Relaxed structures: AlAs0.625P0.375/In0.4375Al0.125Ga0.4375P on GaAs(110)

Each layer is strained to the substrate's lattice, and an alloy is one quasirandom cell.

A superlattice of the two layers (Al36As20Ga14In14P44), relaxed in r2SCAN:
128
Lattice="7.9917 0 0 0 11.302 0 0 0 31.6002" pbc="T T T"
P 5.982 9.855 0.947
Al 4.055 11.274 0.913
Al 7.969 5.725 0.959
Al 4.013 5.76 1.041
Al 7.924 11.266 1.002
As 5.98 4.323 1.098
As 2.007 4.363 1.082
As 2.002 9.943 1.075
As 4.015 1.417 2.913
As 7.969 1.421 2.978
Al 2 2.831 2.976
P 4.012 7.146 2.991
As 7.976 7.146 2.951
Al 2.042 8.499 3.042
Al 5.949 8.547 2.957
Al 5.987 2.874 3.053
As 2.015 4.301 4.931
P 5.975 4.307 4.949
Al 4.042 5.731 4.929
Al 7.944 5.657 4.902
P 2.012 9.913 4.949
P 5.979 9.914 4.916
Al 7.99 11.24 4.927
Al 3.997 11.263 4.896
As 4.011 1.431 6.86
As 7.976 1.435 6.869
Al 2.005 2.844 6.89
Al 5.986 2.892 6.859
P 4.011 7.131 6.875
As 7.978 7.134 6.853
Al 2.045 8.497 6.856
Al 5.949 8.54 6.875
Al 4.046 0.002 8.848
As 2.017 4.31 8.849
Al 7.99 5.707 8.836
P 5.98 9.906 8.843
Al 7.941 11.282 8.837
As 5.977 4.307 8.867
Al 4.001 5.779 8.852
As 2.011 9.911 8.864
As 4.012 1.434 10.836
As 7.976 1.427 10.807
Al 2.003 2.841 10.806
P 4.014 7.141 10.823
As 7.978 7.133 10.815
Al 5.953 8.546 10.815
Al 5.989 2.89 10.876
Al 2.043 8.499 10.876
As 2.022 4.308 12.757
P 5.971 4.305 12.796
Al 4.042 5.729 12.756
Al 7.947 5.658 12.764
P 2.019 9.911 12.798
P 5.976 9.915 12.778
Al 0.001 11.245 12.757
Al 3.998 11.261 12.791
As 7.988 1.508 14.633
Al 2.046 2.854 14.721
Al 5.953 2.884 14.717
P 4.011 7.084 14.718
As 7.986 7.197 14.655
Al 2.078 8.503 14.725
Al 5.921 8.511 14.717
As 4.008 1.374 14.792
P 2.108 4.267 16.596
P 5.882 4.191 16.691
In 7.973 5.641 16.74
Ga 4.012 5.667 16.671
P 2.104 9.804 16.716
P 5.892 9.767 16.734
In 7.974 11.227 16.704
Al 4.021 11.223 16.797
Ga 5.937 2.833 18.644
Ga 2.051 8.417 18.647
P 4.101 1.309 18.734
P 7.886 1.506 18.664
In 2.054 2.826 18.667
P 3.995 7.013 18.652
Ga 5.945 8.4 18.691
P 0.003 7.152 18.77
P 5.978 4.297 20.524
P 2.104 9.848 20.52
P 2 4.409 20.639
Ga 4.02 5.664 20.619
Ga 7.955 5.686 20.631
Ga 4.034 11.201 20.644
In 7.953 11.21 20.613
P 5.884 9.73 20.664
P 4.001 1.168 22.646
P 0.006 1.373 22.649
In 2.062 2.812 22.609
In 5.939 2.808 22.6
P 4.107 6.924 22.644
P 7.886 7.053 22.562
In 2.047 8.411 22.613
Al 5.948 8.397 22.637
P 2.11 4.312 24.63
P 5.897 9.711 24.64
P 5.884 4.201 24.72
Ga 4.03 5.654 24.665
In 7.961 5.658 24.677
P 2.092 9.826 24.73
Al 4.032 11.192 24.667
In 7.954 11.213 24.69
P 4.109 1.291 26.617
In 2.057 2.816 26.65
Ga 5.939 2.822 26.63
P 3.996 7.023 26.625
Ga 2.049 8.42 26.628
Ga 5.947 8.402 26.641
P 7.885 1.501 26.65
P 0.003 7.159 26.724
P 5.981 4.299 28.49
P 2.1 9.854 28.486
P 1.995 4.404 28.623
Ga 4.021 5.668 28.593
Ga 7.952 5.685 28.588
P 5.892 9.732 28.608
Ga 4.037 11.202 28.55
In 7.954 11.212 28.604
P 4.003 1.229 30.513
In 2.021 2.809 30.594
In 5.971 2.819 30.558
P 4.102 6.971 30.603
P 7.876 7.001 30.568
In 2.011 8.405 30.561
Al 5.97 8.425 30.599
P 7.984 1.313 30.694
